Relaxed surfaces of Mn3As (Cmcm)

Miller indices refer to the conventional cell with roughly a = 3.8 Å, b = 16.3 Å, c = 3.8 Å. A slab's termination, or an adsorbate's site, needn't be the most stable one. Unless it was free, the lattice is the bulk crystal's, which may come from another functional.

A (010) slab with C added as an adsorbate (16 As, 1 C and 48 Mn atoms, net moment 3.3 μB), relaxed in r2SCAN with the first 32 atoms held:
65
Lattice="0 7.7002 0 -7.6908 -3.8501 0 0 0 28.655" pbc="T T F"
Mn -3.845 0.963 6.061
Mn 0 0.963 6.061
Mn -3.845 4.813 6.061
Mn 0 4.813 6.061
As -5.768 -0.963 6.151
As -1.923 -0.963 6.151
As -5.768 2.888 6.151
As -1.923 2.888 6.151
Mn -5.768 -2.888 8.04
Mn -3.845 -0.963 7.997
Mn -5.768 0.963 8.04
Mn -1.923 0.963 8.04
Mn -3.845 2.888 7.997
Mn 0 2.888 7.997
Mn -1.923 4.813 8.04
Mn 0 6.738 7.997
Mn -5.768 -0.963 9.85
Mn -1.923 -0.963 9.85
Mn -3.845 0.963 9.889
Mn 0 0.963 9.889
Mn -5.768 2.888 9.85
Mn -1.923 2.888 9.85
Mn -3.845 4.813 9.889
Mn 0 4.813 9.889
As -5.768 -2.888 11.611
As -5.768 0.963 11.611
As -1.923 0.963 11.611
As -1.923 4.813 11.611
Mn -3.845 -0.963 12.008
Mn -3.845 2.888 12.008
Mn 0 2.888 12.008
Mn 0 6.738 12.008
Mn -5.738 0.966 14.144
Mn -1.921 0.958 14.149
Mn -5.77 4.808 14.149
Mn -1.953 4.816 14.144
As 0 2.873 14.512
As 0 6.742 14.537
As -3.85 -0.959 14.551
As -3.841 2.892 14.551
Mn 0 4.799 16.202
Mn -5.832 -0.947 16.297
Mn 0 0.966 16.328
Mn -5.786 2.87 16.311
Mn -1.859 2.903 16.297
Mn -1.905 6.72 16.311
Mn -3.809 0.969 16.361
Mn -3.881 4.819 16.361
Mn 0 2.957 18.035
Mn -5.85 0.927 18.074
Mn -1.841 4.777 18.074
Mn -5.861 -2.82 18.246
Mn -3.825 -0.946 18.221
Mn -1.83 1.03 18.246
Mn -3.865 2.904 18.221
Mn 0 6.626 18.171
C 0 4.676 19.069
As -3.883 0.962 19.98
As 0 1.058 20.002
As -3.808 4.812 19.98
Mn -6.075 -0.66 20.129
Mn -1.615 3.19 20.129
Mn -5.831 2.793 20.215
Mn -1.86 6.643 20.215
As 0 5.008 21.162

A (010) slab with C added as an adsorbate (16 As, 1 C and 48 Mn atoms, net moment 4.2 μB), relaxed in r2SCAN with the first 32 atoms held:
65
Lattice="0 7.7002 0 -7.6908 -3.8501 0 0 0 28.655" pbc="T T F"
Mn -3.845 0.963 6.061
Mn 0 0.963 6.061
Mn -3.845 4.813 6.061
Mn 0 4.813 6.061
As -5.768 -0.963 6.151
As -1.923 -0.963 6.151
As -5.768 2.888 6.151
As -1.923 2.888 6.151
Mn -5.768 -2.888 8.04
Mn -3.845 -0.963 7.997
Mn -5.768 0.963 8.04
Mn -1.923 0.963 8.04
Mn -3.845 2.888 7.997
Mn 0 2.888 7.997
Mn -1.923 4.813 8.04
Mn 0 6.738 7.997
Mn -5.768 -0.963 9.85
Mn -1.923 -0.963 9.85
Mn -3.845 0.963 9.889
Mn 0 0.963 9.889
Mn -5.768 2.888 9.85
Mn -1.923 2.888 9.85
Mn -3.845 4.813 9.889
Mn 0 4.813 9.889
As -5.768 -2.888 11.611
As -5.768 0.963 11.611
As -1.923 0.963 11.611
As -1.923 4.813 11.611
Mn -3.845 -0.963 12.008
Mn -3.845 2.888 12.008
Mn 0 2.888 12.008
Mn 0 6.738 12.008
Mn -5.768 -2.888 14.146
Mn -5.768 0.963 14.146
Mn -1.923 0.962 14.144
Mn -1.923 4.813 14.144
As -3.847 -0.963 14.543
As -3.846 2.887 14.539
As 0.001 2.887 14.543
As 0 6.737 14.539
Mn -7.69 -2.89 16.293
Mn -5.769 -0.965 16.268
Mn -7.69 0.96 16.293
Mn -3.848 0.96 16.294
Mn -5.769 2.885 16.261
Mn -1.923 2.885 16.26
Mn -3.848 4.81 16.294
Mn -1.924 6.735 16.26
Mn -7.69 -0.967 18.132
Mn -3.848 -0.967 18.134
Mn -1.923 0.958 18.129
Mn -3.841 2.883 18.091
Mn -1.923 4.808 18.129
Mn -0.005 6.733 18.09
Mn -5.769 0.957 18.167
Mn -5.769 4.808 18.167
As -0.016 0.944 19.978
As -3.832 0.969 19.98
As -3.832 4.796 19.979
As -0.015 4.82 19.979
Mn -5.768 2.881 20.113
Mn -1.943 2.882 20.103
Mn -1.904 6.733 20.103
Mn -5.772 -0.969 20.311
C -5.783 -0.979 21.925

A (010) slab with O added as an adsorbate (16 As, 48 Mn and 1 O atoms, net moment 2 μB), relaxed in r2SCAN with the first 32 atoms held:
65
Lattice="0 7.7002 0 -7.6908 -3.8501 0 0 0 28.655" pbc="T T F"
Mn -3.845 0.963 6.061
Mn 0 0.963 6.061
Mn -3.845 4.813 6.061
Mn 0 4.813 6.061
As -5.768 -0.963 6.151
As -1.923 -0.963 6.151
As -5.768 2.888 6.151
As -1.923 2.888 6.151
Mn -5.768 -2.888 8.04
Mn -3.845 -0.963 7.997
Mn -5.768 0.963 8.04
Mn -1.923 0.963 8.04
Mn -3.845 2.888 7.997
Mn 0 2.888 7.997
Mn -1.923 4.813 8.04
Mn 0 6.738 7.997
Mn -5.768 -0.963 9.85
Mn -1.923 -0.963 9.85
Mn -3.845 0.963 9.889
Mn 0 0.963 9.889
Mn -5.768 2.888 9.85
Mn -1.923 2.888 9.85
Mn -3.845 4.813 9.889
Mn 0 4.813 9.889
As -5.768 -2.888 11.611
As -5.768 0.963 11.611
As -1.923 0.963 11.611
As -1.923 4.813 11.611
Mn -3.845 -0.963 12.008
Mn -3.845 2.888 12.008
Mn 0 2.888 12.008
Mn 0 6.738 12.008
Mn -5.768 -2.887 14.146
Mn -5.768 0.976 14.146
Mn -1.922 0.97 14.145
Mn -1.922 4.82 14.145
As -3.839 -0.955 14.539
As -7.689 2.894 14.541
As -3.846 2.894 14.541
As -0.005 2.895 14.539
Mn -5.768 -0.954 16.237
Mn -7.684 -2.882 16.3
Mn -1.924 -0.955 16.266
Mn -7.684 0.971 16.302
Mn -3.851 0.971 16.302
Mn -5.768 2.894 16.278
Mn -1.92 2.895 16.266
Mn -3.851 4.818 16.3
Mn -7.661 -0.955 18.131
Mn -3.874 -0.955 18.131
Mn -1.923 0.971 18.127
Mn -3.837 2.894 18.105
Mn -1.922 4.821 18.127
Mn -0.007 6.744 18.105
Mn -5.768 -2.866 18.186
Mn -5.768 0.955 18.192
As -0.04 0.935 19.971
As -3.804 1.006 19.975
As -3.804 4.786 19.972
As -0.04 4.856 19.975
Mn -1.934 -0.953 20.11
Mn -5.767 2.897 20.133
Mn -1.91 2.897 20.11
Mn -5.768 -0.955 20.195
O -5.767 -0.954 21.83

A (010) slab (16 As and 48 Mn atoms, net moment 0.1 μB), relaxed in r2SCAN with the first 32 atoms held:
64
Lattice="0 7.7002 0 -7.6908 -3.8501 0 0 0 28.655" pbc="T T F"
Mn -3.845 0.963 6.061
Mn 0 0.963 6.061
Mn -3.845 4.813 6.061
Mn 0 4.813 6.061
As -5.768 -0.963 6.151
As -1.923 -0.963 6.151
As -5.768 2.888 6.151
As -1.923 2.888 6.151
Mn -5.768 -2.888 8.04
Mn -3.845 -0.963 7.997
Mn -5.768 0.963 8.04
Mn -1.923 0.963 8.04
Mn -3.845 2.888 7.997
Mn 0 2.888 7.997
Mn -1.923 4.813 8.04
Mn 0 6.738 7.997
Mn -5.768 -0.963 9.85
Mn -1.923 -0.963 9.85
Mn -3.845 0.963 9.889
Mn 0 0.963 9.889
Mn -5.768 2.888 9.85
Mn -1.923 2.888 9.85
Mn -3.845 4.813 9.889
Mn 0 4.813 9.889
As -5.768 -2.888 11.611
As -5.768 0.963 11.611
As -1.923 0.963 11.611
As -1.923 4.813 11.611
Mn -3.845 -0.963 12.008
Mn -3.845 2.888 12.008
Mn 0 2.888 12.008
Mn 0 6.738 12.008
Mn -5.768 -2.873 14.144
Mn -5.768 0.978 14.144
Mn -1.922 0.978 14.144
Mn -1.922 4.828 14.144
As -3.845 -0.948 14.541
As -3.845 2.903 14.541
As 0 2.903 14.541
As 0 6.753 14.541
Mn -5.768 -0.946 16.263
Mn -1.922 -0.946 16.264
Mn -3.845 0.979 16.302
Mn 0.001 0.979 16.301
Mn -5.768 2.904 16.264
Mn -1.923 2.904 16.264
Mn -3.845 4.829 16.302
Mn 0.001 4.829 16.302
Mn -7.687 -0.945 18.111
Mn -3.849 -0.945 18.112
Mn -3.845 2.905 18.113
Mn 0 6.755 18.113
Mn -5.768 -2.874 18.157
Mn -5.768 0.984 18.158
Mn -1.922 0.98 18.155
Mn -1.922 4.83 18.155
As -3.845 0.981 20.006
As 0.001 0.98 20.005
As -3.845 4.83 20.006
As 0.001 4.831 20.006
Mn -5.768 -0.945 20.095
Mn -1.923 -0.944 20.093
Mn -5.767 2.906 20.094
Mn -1.922 2.906 20.093
